Relaxed surfaces of Sr2Ag5Cd5 (Cmmm)

Miller indices refer to the conventional cell with roughly a = 5.9 Å, b = 10.1 Å, c = 9.4 Å. A slab's termination, or an adsorbate's site, needn't be the most stable one. Unless it was free, the lattice is the bulk crystal's, which may come from another functional.

A (110) slab (15 Ag, 15 Cd and 6 Sr atoms), relaxed in r2SCAN with the first 12 atoms held:
36
Lattice="5.8315 0 0 0 9.391 0 0 0 28.9492" pbc="T T F"
Cd 2.916 0 12.784
Sr 0 2.329 12.784
Cd 2.916 4.696 12.784
Sr 0 7.062 12.784
Ag 2.923 2.335 14.485
Ag 2.923 7.056 14.485
Ag 1.487 0 15.325
Cd 4.403 0 15.325
Cd 1.487 4.696 15.325
Cd 4.403 4.696 15.325
Ag 0.052 2.335 16.166
Ag 0.052 7.056 16.166
Cd 0.006 4.696 7.647
Cd 5.701 0 7.732
Sr 2.896 2.34 7.8
Sr 2.896 7.051 7.8
Ag 5.804 2.339 9.432
Ag 5.804 7.052 9.432
Cd 1.468 0 10.227
Cd 1.464 4.696 10.228
Cd 4.34 4.696 10.209
Ag 4.344 0 10.267
Ag 2.92 2.34 11.114
Ag 2.92 7.051 11.114
Sr 2.963 2.318 17.808
Sr 2.963 7.073 17.808
Cd 0.046 0 17.86
Cd 0.042 4.696 17.892
Ag 0.047 2.351 19.715
Ag 0.047 7.04 19.715
Ag 4.362 0 20.244
Cd 1.515 0 20.425
Cd 1.531 4.696 20.495
Cd 4.42 4.696 20.495
Ag 2.986 2.329 20.903
Ag 2.986 7.062 20.903

A (110) slab (30 Ag, 30 Cd and 12 Sr atoms), relaxed in r2SCAN with the first 36 atoms held:
72
Lattice="11.0543 0 0 4.9018 9.9081 0 0 0 30.651" pbc="T T F"
Ag 7.536 1.239 12.784
Ag 11.504 3.703 12.784
Ag 4.46 6.193 12.784
Ag 8.427 8.657 12.784
Cd 4.774 1.214 13.624
Cd 10.301 1.214 13.624
Cd 3.235 3.691 13.624
Ag 8.763 3.691 13.624
Cd 7.224 6.168 13.624
Cd 12.752 6.168 13.624
Ag 5.686 8.645 13.624
Cd 11.213 8.645 13.624
Ag 2.011 1.188 14.464
Ag 6.022 3.679 14.464
Ag 9.989 6.142 14.464
Ag 14 8.633 14.464
Sr 7.568 1.198 16.166
Cd 4.02 2.427 16.166
Sr 11.526 3.656 16.166
Cd 8.009 4.904 16.166
Sr 4.492 6.152 16.166
Cd 11.998 7.381 16.166
Sr 8.45 8.61 16.166
Cd 4.933 9.858 16.166
Ag 2.018 1.176 17.867
Ag 6.029 3.666 17.867
Ag 9.996 6.13 17.867
Ag 14.007 8.62 17.867
Cd 4.805 1.164 18.707
Ag 10.332 1.164 18.707
Cd 3.266 3.641 18.707
Cd 8.794 3.641 18.707
Ag 7.255 6.118 18.707
Cd 12.783 6.118 18.707
Cd 5.717 8.595 18.707
Cd 11.244 8.595 18.707
Ag 5.943 3.696 8.07
Ag 10.008 6.22 8.07
Cd 4.656 1.2 8.523
Cd 3.142 3.621 8.506
Cd 8.744 3.72 8.51
Cd 12.816 6.267 8.523
Cd 11.317 8.698 8.506
Cd 5.646 8.709 8.621
Ag 7.255 6.118 8.686
Ag 10.341 1.149 8.809
Ag 7.483 1.309 9.328
Ag 11.465 3.781 9.328
Ag 4.505 6.097 9.308
Ag 8.494 8.574 9.308
Sr 1.963 1.211 11.003
Sr 14 8.686 11.003
Cd 9.501 2.501 11.106
Cd 2.462 4.938 11.076
Cd 6.464 7.392 11.101
Cd 10.438 9.891 11.076
Sr 6.009 3.717 11.168
Sr 9.96 6.171 11.168
Ag 7.584 1.163 19.488
Ag 11.55 3.626 19.488
Ag 4.508 6.113 19.477
Ag 8.478 8.578 19.477
Sr 2.007 1.186 21.167
Cd 9.616 2.316 21.234
Sr 6.065 3.607 21.157
Sr 10.034 6.071 21.157
Sr 14.003 8.635 21.167
Cd 6.526 7.292 21.286
Cd 5.769 0.04 21.35
Cd 13.362 4.755 21.35
Ag 4.401 6.048 22.462
Ag 8.584 8.646 22.462

A (010) slab (15 Ag, 15 Cd and 6 Sr atoms), relaxed in r2SCAN with the first 12 atoms held:
36
Lattice="5.8899 0 0 0 9.391 0 0 0 28.8362" pbc="T T F"
Ag 0 0 12.733
Sr 2.945 2.329 12.733
Cd 0 4.696 12.733
Sr 2.945 7.062 12.733
Ag 0 2.335 14.397
Ag 0 7.056 14.397
Cd 1.472 0 15.25
Cd 4.417 0 15.25
Cd 1.472 4.696 15.25
Cd 4.417 4.696 15.25
Ag 2.945 2.335 16.103
Ag 2.945 7.056 16.103
Cd 2.945 4.696 7.609
Ag 2.945 0 7.802
Sr 0 2.344 7.785
Sr 0 7.047 7.785
Ag 2.945 2.35 9.384
Ag 2.945 7.041 9.384
Cd 1.458 0 10.235
Cd 4.432 0 10.235
Cd 1.453 4.696 10.179
Cd 4.437 4.696 10.179
Ag 0 2.342 11.087
Ag 0 7.049 11.087
Sr 0 2.356 17.699
Sr 0 7.036 17.699
Ag 2.945 0 17.769
Cd 2.945 4.696 17.8
Ag 2.945 2.355 19.585
Ag 2.945 7.036 19.585
Cd 1.458 0 20.227
Cd 4.432 0 20.227
Cd 1.463 4.696 20.386
Cd 4.427 4.696 20.386
Ag 0 2.34 20.775
Ag 0 7.051 20.775

A (111) slab (15 Ag, 15 Cd and 6 Sr atoms), relaxed in r2SCAN with the first 12 atoms held:
36
Lattice="5.8315 0 0 2.857 10.6787 0 0 0 28.0582" pbc="T T F"
Sr 5.831 6.21 12.171
Ag 5.883 0.443 12.894
Cd 1.487 2.919 13.279
Cd 4.403 2.919 13.279
Cd 2.916 8.259 13.279
Ag 2.923 5.395 13.664
Sr 5.831 10.307 14.388
Ag 5.883 4.595 15.142
Cd 5.89 1.709 15.515
Cd 4.403 7.049 15.515
Ag 7.319 7.049 15.515
Ag 2.923 9.502 15.888
Sr 2.883 8.595 7.9
Ag 2.904 2.801 8.617
Cd 4.378 5.327 8.699
Cd 7.252 5.336 8.725
Cd 5.719 10.661 8.736
Ag 5.791 7.773 9.186
Sr 5.834 2.045 9.911
Ag 2.918 6.998 10.689
Ag 4.333 9.46 11.03
Cd 7.259 9.476 11.033
Cd 2.928 4.165 11.067
Ag 2.915 1.228 11.438
Sr 2.976 3.802 16.64
Ag 5.886 8.72 17.306
Cd 5.902 5.802 17.685
Cd 1.535 0.503 17.765
Cd 4.453 0.505 17.77
Ag 5.894 2.909 18.264
Sr 2.969 7.878 18.883
Ag 3 2.26 19.473
Ag 4.341 4.747 19.78
Cd 1.561 4.68 19.977
Cd 5.857 9.911 20.024
Ag 5.898 7.123 20.186

A (101) slab (25 Ag, 25 Cd and 10 Sr atoms), relaxed in r2SCAN with the first 14 atoms held:
60
Lattice="10.0664 0 0 0 11.0852 0 0 0 27.8743" pbc="T T F"
Cd 5.033 3.978 12.69
Ag 0 9.521 12.69
Ag 1.663 0.413 13.93
Sr 5.033 0.408 13.927
Ag 8.403 0.413 13.93
Cd 2.517 3.196 13.937
Cd 7.55 3.196 13.937
Sr 0 5.983 13.947
Ag 3.37 5.978 13.944
Ag 6.697 5.978 13.944
Cd 2.517 8.738 13.937
Cd 7.55 8.738 13.937
Cd 0 2.413 15.185
Ag 5.033 7.956 15.185
Ag 0 1.465 8.207
Cd 2.563 0.77 8.932
Cd 7.503 0.77 8.932
Cd 2.743 6.356 8.942
Cd 7.324 6.356 8.942
Ag 1.7 3.536 9.021
Sr 5.033 3.537 8.999
Ag 8.366 3.536 9.021
Sr 0 9.172 8.995
Ag 3.517 9.033 9.063
Ag 6.55 9.033 9.063
Cd 0 5.597 10.018
Ag 5.033 0.055 10.167
Sr 0 1.942 11.431
Ag 1.602 7.534 11.444
Ag 8.464 7.534 11.444
Ag 3.396 1.968 11.473
Ag 6.671 1.968 11.473
Cd 2.485 4.762 11.458
Cd 7.581 4.762 11.458
Sr 5.033 7.495 11.499
Cd 2.545 10.285 11.455
Cd 7.521 10.285 11.455
Cd 2.529 1.615 16.441
Cd 7.538 1.615 16.441
Ag 1.632 4.414 16.414
Ag 8.434 4.414 16.414
Sr 5.033 4.455 16.393
Cd 2.526 7.178 16.406
Cd 7.541 7.178 16.406
Sr 0 9.948 16.391
Ag 3.416 9.944 16.43
Ag 6.651 9.944 16.43
Ag 0 6.382 17.663
Cd 5.033 0.808 17.821
Ag 3.463 2.95 18.806
Ag 6.603 2.95 18.806
Ag 1.671 8.358 18.83
Ag 8.395 8.358 18.83
Sr 0 2.845 18.892
Cd 2.597 5.599 18.91
Cd 7.469 5.599 18.91
Sr 5.033 8.345 18.892
Cd 2.532 0.059 19
Cd 7.534 0.059 19
Cd 0 10.341 19.91

A (100) slab (20 Ag, 20 Cd and 8 Sr atoms), relaxed in r2SCAN with the first 20 atoms held:
48
Lattice="9.391 0 0 0 10.0664 0 0 0 27.1798" pbc="T T F"
Ag 0 0 12.117
Cd 4.696 0 12.117
Ag 2.335 1.663 12.117
Ag 7.056 1.663 12.117
Sr 2.329 5.033 12.117
Sr 7.062 5.033 12.117
Ag 2.335 8.403 12.117
Ag 7.056 8.403 12.117
Cd 0 2.517 13.59
Cd 4.696 2.517 13.59
Cd 0 7.55 13.59
Cd 4.696 7.55 13.59
Sr 2.329 0 15.062
Sr 7.062 0 15.062
Ag 2.335 3.37 15.062
Ag 7.056 3.37 15.062
Ag 0 5.033 15.062
Cd 4.696 5.033 15.062
Ag 2.335 6.697 15.062
Ag 7.056 6.697 15.062
Cd 4.696 2.301 7.774
Cd 4.696 7.766 7.774
Cd 4.696 5.033 9.007
Sr 2.382 0 9.214
Sr 7.009 0 9.214
Ag 2.339 3.459 9.265
Ag 7.052 3.459 9.265
Ag 2.339 6.608 9.265
Ag 7.052 6.608 9.265
Ag 0 5.033 9.47
Cd 0 2.397 10.472
Cd 0 7.669 10.472
Cd 4.696 2.55 10.684
Cd 4.696 7.517 10.684
Cd 0 2.537 16.492
Cd 0 7.529 16.492
Cd 4.696 2.669 16.771
Cd 4.696 7.397 16.771
Ag 0 0 17.861
Cd 4.696 0 17.93
Ag 2.344 1.573 17.892
Ag 7.047 1.573 17.892
Ag 2.344 8.494 17.892
Ag 7.047 8.494 17.892
Sr 2.273 5.033 17.982
Sr 7.118 5.033 17.982
Cd 0 2.502 19.405
Cd 0 7.564 19.405

A (001) slab (10 Ag, 10 Cd and 4 Sr atoms), relaxed in r2SCAN with the first 12 atoms held:
24
Lattice="5.8315 0 0 -2.857 5.0837 0 0 0 31.8215" pbc="T T F"
Cd 2.916 0 12.396
Cd -1.428 2.542 12.396
Ag 1.487 2.542 12.396
Sr 0 0 14.725
Ag 2.923 1.702 14.73
Ag 0.052 3.382 14.73
Cd 2.916 0 17.091
Cd -1.428 2.542 17.091
Cd 1.487 2.542 17.091
Sr 0 0 19.457
Ag 2.923 1.702 19.452
Ag 0.052 3.382 19.452
Cd 2.916 0 7.706
Cd -1.428 2.542 7.706
Cd 1.487 2.542 7.674
Sr 0 0 10.038
Ag 2.914 1.707 10.071
Ag 0.06 3.377 10.071
Ag 1.487 2.542 21.734
Cd 2.916 0 21.779
Cd -1.428 2.542 21.779
Sr 0 0 24.058
Ag 2.866 1.735 24.071
Ag 0.108 3.349 24.071

A (021) slab (15 Ag, 15 Cd and 6 Sr atoms), relaxed in r2SCAN with the first 12 atoms held:
36
Lattice="5.8899 0 0 -2.945 10.6548 0 0 0 27.9418" pbc="T T F"
Sr 0 6.224 12.136
Ag 0 0.466 12.873
Cd 1.472 2.95 13.236
Cd 4.417 2.95 13.236
Ag 2.945 8.277 13.236
Ag 2.945 5.433 13.6
Sr 0 10.33 14.337
Ag 0 4.627 15.104
Cd 0 1.761 15.455
Cd -1.472 7.088 15.455
Cd 1.472 7.088 15.455
Ag 2.945 9.549 15.806
Sr 2.945 8.624 7.891
Ag 2.945 2.785 8.607
Cd -1.452 5.335 8.688
Cd 1.452 5.335 8.688
Ag 0 10.632 8.814
Ag 0 7.768 9.143
Sr 0 2.073 9.882
Ag 2.945 6.996 10.674
Cd 2.945 4.184 11.029
Cd -1.474 9.462 11.029
Cd 1.474 9.462 11.029
Ag 2.945 1.276 11.385
Sr 2.945 3.845 16.539
Ag 0 8.754 17.276
Ag 0 5.862 17.606
Cd 1.468 0.57 17.686
Cd 4.422 0.57 17.686
Ag 0 2.988 18.148
Sr 2.945 8.008 18.819
Ag 2.945 2.33 19.378
Cd 1.516 4.801 19.788
Cd 4.374 4.801 19.788
Ag 0 7.236 20.046
Cd 0 10.018 19.96

A (130) slab (20 Ag, 20 Cd and 8 Sr atoms), relaxed in r2SCAN with the first 20 atoms held:
48
Lattice="9.391 0 0 0 10.168 0 0 0 27.0621" pbc="T T F"
Ag 2.335 1.668 12.086
Ag 7.056 1.668 12.086
Sr 2.329 5.05 12.073
Sr 7.062 5.05 12.073
Ag 2.335 8.433 12.061
Ag 7.056 8.433 12.061
Cd 0 10.134 12.073
Cd 4.696 10.134 12.073
Ag 0 2.491 13.531
Cd 4.696 2.491 13.531
Cd 0 7.575 13.531
Cd 4.696 7.575 13.531
Ag 2.335 3.315 14.976
Ag 7.056 3.315 14.976
Cd 0 5.017 14.989
Cd 4.696 5.017 14.989
Ag 2.335 6.718 15.001
Ag 7.056 6.718 15.001
Sr 2.329 10.101 14.989
Sr 7.062 10.101 14.989
Cd 4.696 7.793 7.738
Cd 4.696 2.28 7.779
Cd 4.696 5.057 8.996
Ag 2.345 3.463 9.244
Ag 7.046 3.463 9.244
Cd 0 5.112 9.242
Sr 2.377 10.108 9.197
Sr 7.014 10.108 9.197
Ag 2.346 6.667 9.267
Ag 7.045 6.667 9.267
Cd 0 2.418 10.459
Ag 0 7.673 10.507
Cd 4.696 7.574 10.643
Cd 4.696 2.542 10.652
Cd 0 2.422 16.36
Ag 0 7.594 16.387
Cd 4.696 2.607 16.678
Cd 4.696 7.399 16.678
Ag 2.351 1.515 17.818
Ag 7.04 1.515 17.818
Ag 2.34 8.472 17.79
Ag 7.051 8.472 17.79
Cd 4.696 10.079 17.812
Sr 2.266 4.967 17.879
Sr 7.125 4.967 17.879
Cd 0 10.085 17.932
Ag 0 2.644 19.084
Cd 0 7.322 19.197

A (201) slab (20 Ag, 20 Cd and 8 Sr atoms), relaxed in r2SCAN with the first 18 atoms held:
48
Lattice="10.0664 0 0 5.0332 9.842 0 0 0 25.9338" pbc="T T F"
Cd 2.517 4.04 11.209
Cd 7.55 4.04 11.209
Ag 5.033 8.961 11.209
Ag 1.663 1.347 11.907
Sr 5.033 1.341 11.906
Ag 8.403 1.347 11.907
Cd 10.066 3.599 12.614
Cd 7.55 8.52 12.614
Cd 12.583 8.52 12.614
Sr 5.033 5.857 13.322
Ag 8.403 5.852 13.32
Ag 11.73 5.852 13.32
Cd 2.517 3.159 14.019
Cd 7.55 3.159 14.019
Ag 10.066 8.08 14.019
Ag 3.37 0.466 14.717
Ag 6.697 0.466 14.717
Sr 10.066 0.46 14.716
Sr 5.033 7.51 7.887
Ag 8.59 7.486 7.992
Ag 11.543 7.486 7.992
Cd 7.676 4.899 8.377
Cd 12.456 4.899 8.377
Ag 10.066 9.778 8.719
Ag 3.433 2.235 9.158
Ag 6.633 2.235 9.158
Sr 10.066 2.282 9.152
Cd 7.422 9.482 9.645
Cd 12.71 9.482 9.645
Cd 5.033 4.515 9.729
Ag 6.698 6.74 10.56
Sr 10.066 6.712 10.639
Ag 13.435 6.74 10.56
Cd 7.578 7.599 15.373
Cd 12.555 7.599 15.373
Cd 5.033 2.672 15.488
Sr 10.066 4.945 16.193
Ag 3.464 4.955 16.159
Ag 6.603 4.955 16.159
Ag 5.033 7.294 16.666
Cd 2.537 2.332 16.918
Cd 7.53 2.332 16.918
Ag 6.728 9.47 17.38
Ag 13.405 9.47 17.38
Sr 10.066 9.381 17.474
Cd 10.066 1.775 18.048
Cd 7.555 6.804 18.182
Cd 12.578 6.804 18.182

A (131) slab (20 Ag, 20 Cd and 8 Sr atoms), relaxed in r2SCAN with the first 18 atoms held:
48
Lattice="10.168 0 0 5.0503 9.8332 0 0 0 25.8497" pbc="T T F"
Ag 6.786 6.743 11.172
Sr 10.168 6.744 11.186
Ag 13.55 6.735 11.196
Cd 2.559 4.052 11.877
Cd 7.643 4.052 11.877
Cd 5.084 8.969 11.877
Ag 1.735 1.369 12.557
Sr 5.118 1.36 12.567
Ag 8.5 1.362 12.581
Cd 10.202 3.62 13.269
Cd 7.643 8.537 13.269
Ag 12.727 8.537 13.269
Sr 5.118 5.88 13.97
Ag 8.5 5.871 13.981
Ag 11.903 5.878 13.957
Cd 2.593 3.188 14.661
Cd 7.677 3.188 14.661
Cd 10.202 8.104 14.661
Cd 2.317 0.389 7.832
Ag 7.842 0.365 7.937
Cd 10.161 5.437 7.902
Sr 5.041 7.658 8.445
Ag 8.421 7.581 8.54
Ag 11.879 7.579 8.533
Cd 2.555 4.873 8.985
Cd 7.598 4.885 8.983
Cd 10.147 9.807 9.095
Sr 10.149 2.246 9.727
Ag 6.695 2.268 9.741
Ag 3.465 2.25 9.768
Cd 5.087 4.527 10.423
Ag 7.642 9.434 10.541
Cd 12.662 9.427 10.568
Sr 10.214 0.547 15.247
Ag 3.425 0.493 15.336
Ag 6.836 0.498 15.303
Cd 5.135 2.726 16.123
Ag 7.764 7.616 16.149
Cd 12.667 7.626 16.175
Ag 3.505 5.008 16.684
Ag 6.777 5 16.667
Sr 10.19 4.965 16.706
Cd 5.198 7.238 17.335
Cd 7.784 2.323 17.495
Cd 2.477 2.373 17.494
Ag 6.645 9.607 17.849
Ag 13.839 9.598 17.898
Sr 10.162 9.561 17.96

A (130) slab (40 Ag, 40 Cd and 16 Sr atoms), relaxed in r2SCAN:
96
Lattice="10.168 0 0 0 18.7821 0 0 0 27.0621" pbc="T T F"
Cd 7.819 14.107 7.831
Cd 2.288 14.064 7.855
Cd 7.803 18.758 7.909
Ag 2.313 18.76 8.021
Sr 0.003 2.229 9.143
Cd 5.057 14.11 9.093
Sr 10.162 16.465 9.145
Cd 5.055 4.662 9.249
Sr 10.114 7.081 9.216
Sr 10.111 11.803 9.215
Ag 3.416 16.415 9.201
Ag 6.691 16.429 9.219
Cd 5.04 18.735 9.213
Ag 3.465 2.304 9.295
Ag 6.639 2.29 9.311
Cd 5.123 9.439 9.259
Ag 3.47 11.775 9.316
Ag 6.672 11.783 9.333
Ag 3.525 7.058 9.373
Ag 6.618 7.053 9.389
Cd 2.319 4.679 10.247
Cd 7.776 4.664 10.258
Cd 2.417 9.423 10.435
Ag 7.705 9.421 10.452
Ag 7.518 18.731 10.734
Cd 2.577 14.133 10.773
Cd 7.524 14.133 10.759
Cd 2.543 18.728 10.767
Ag 1.659 2.344 12.033
Ag 8.41 2.344 11.979
Cd 10.129 4.7 11.999
Ag 8.411 7.048 11.96
Ag 1.684 7.051 11.98
Cd 10.134 9.393 11.992
Cd 10.1 0.022 12.127
Sr 5.043 2.294 12.14
Sr 5.047 7.083 12.113
Ag 1.673 11.741 12.08
Ag 8.418 11.737 12.05
Cd 10.122 14.076 12.078
Ag 8.464 16.444 12.116
Sr 5.043 11.76 12.157
Ag 1.599 16.439 12.161
Sr 5.042 16.449 12.176
Cd 2.557 4.699 13.343
Cd 7.523 4.696 13.354
Ag 2.537 9.391 13.421
Cd 7.575 9.392 13.441
Ag 2.446 0 13.641
Cd 7.576 0.001 13.621
Cd 2.426 14.09 13.72
Cd 7.628 14.087 13.708
Sr 10.108 2.369 14.905
Ag 3.384 7.048 14.901
Ag 6.687 7.053 14.946
Sr 10.108 7.058 14.886
Cd 5.051 9.413 14.935
Sr 10.107 11.685 14.922
Sr 10.104 16.474 14.95
Ag 3.31 2.35 14.983
Ag 6.733 2.346 15.012
Cd 5.029 4.685 14.984
Ag 3.324 11.735 15.029
Cd 5.016 0.002 15.07
Ag 6.741 11.735 15.083
Cd 5.022 14.091 15.064
Ag 3.299 16.442 15.082
Ag 6.74 16.439 15.102
Cd 2.406 4.742 16.289
Cd 7.627 4.742 16.303
Cd 2.44 9.337 16.295
Ag 7.633 9.34 16.328
Cd 2.566 0.032 16.628
Ag 7.446 0.03 16.61
Cd 2.664 14.07 16.815
Cd 7.375 14.055 16.804
Ag 1.513 2.384 17.746
Ag 8.479 2.392 17.729
Ag 1.458 16.449 17.689
Ag 8.533 16.444 17.674
Cd 10.028 0.048 17.803
Sr 5.04 2.412 17.847
Ag 8.46 7.038 17.843
Cd 10.111 9.344 17.849
Ag 1.517 11.695 17.767
Ag 8.512 11.681 17.752
Cd 10.096 14.053 17.813
Sr 5.037 16.472 17.846
Ag 1.566 7.024 17.862
Sr 4.989 7.074 17.917
Sr 4.98 11.62 17.919
Cd 10.094 4.719 17.969
Ag 2.67 9.369 19.041
Cd 2.695 4.673 19.207
Cd 7.332 4.716 19.232
Cd 7.348 9.367 19.154

A (110) slab (30 Ag, 30 Cd and 12 Sr atoms), relaxed in r2SCAN:
72
Lattice="5.8315 0 0 0 18.7821 0 0 0 30.651" pbc="T T F"
Cd 0.036 4.768 7.696
Cd 5.641 0.028 7.833
Sr 2.918 2.421 7.862
Sr 2.978 6.977 7.938
Ag 0.005 2.366 9.477
Ag 0.043 7.068 9.468
Ag 5.802 16.484 9.637
Ag 5.778 11.707 9.713
Cd 1.421 14.096 10.135
Cd 4.376 14.101 10.119
Cd 1.434 9.386 10.162
Cd 1.488 0.012 10.293
Cd 1.498 4.69 10.283
Cd 4.386 4.713 10.287
Ag 4.409 9.326 10.28
Ag 4.397 0.038 10.387
Ag 2.924 11.736 10.838
Ag 2.937 16.418 10.954
Ag 2.943 2.322 11.171
Ag 2.911 7.075 11.169
Cd 2.922 9.47 12.741
Cd 2.933 14.066 12.727
Sr 0.019 2.329 12.808
Cd 2.937 4.674 12.821
Sr 5.831 7.055 12.788
Sr 0.011 11.714 12.811
Sr 0.019 16.432 12.819
Cd 2.928 18.711 12.843
Ag 2.932 2.308 14.495
Ag 2.911 7.053 14.454
Ag 2.922 11.73 14.504
Ag 2.935 16.424 14.535
Ag 1.475 9.38 15.281
Cd 4.375 9.377 15.302
Cd 1.479 14.076 15.292
Cd 4.409 14.075 15.296
Cd 4.431 18.768 15.349
Cd 1.495 4.685 15.359
Cd 4.397 4.684 15.355
Ag 1.5 18.771 15.37
Ag 0.053 2.338 16.147
Ag 0.039 7.033 16.116
Ag 0.042 11.699 16.156
Ag 0.063 16.444 16.197
Sr 2.963 2.323 17.84
Sr 2.955 7.041 17.831
Cd 0.047 9.32 17.808
Sr 2.956 11.72 17.843
Cd 0.037 14.065 17.83
Cd 0.052 0.079 17.91
Cd 0.042 4.675 17.924
Sr 2.975 16.447 17.863
Ag 0.032 11.713 19.48
Ag 0.064 16.466 19.482
Ag 0.038 7.027 19.697
Ag 0.05 2.345 19.813
Ag 4.409 9.429 20.264
Cd 1.486 9.403 20.358
Cd 1.477 14.081 20.368
Cd 4.42 14.104 20.364
Ag 4.397 18.717 20.371
Cd 1.553 4.705 20.516
Cd 4.429 4.71 20.531
Cd 1.541 18.777 20.489
Ag 3.028 2.316 20.937
Ag 3.003 7.093 21.014
Ag 2.969 11.757 21.174
Ag 2.931 16.459 21.183
Sr 5.828 16.368 22.713
Cd 3.165 9.419 22.818
Sr 0.057 11.812 22.789
Cd 2.938 14.159 22.955
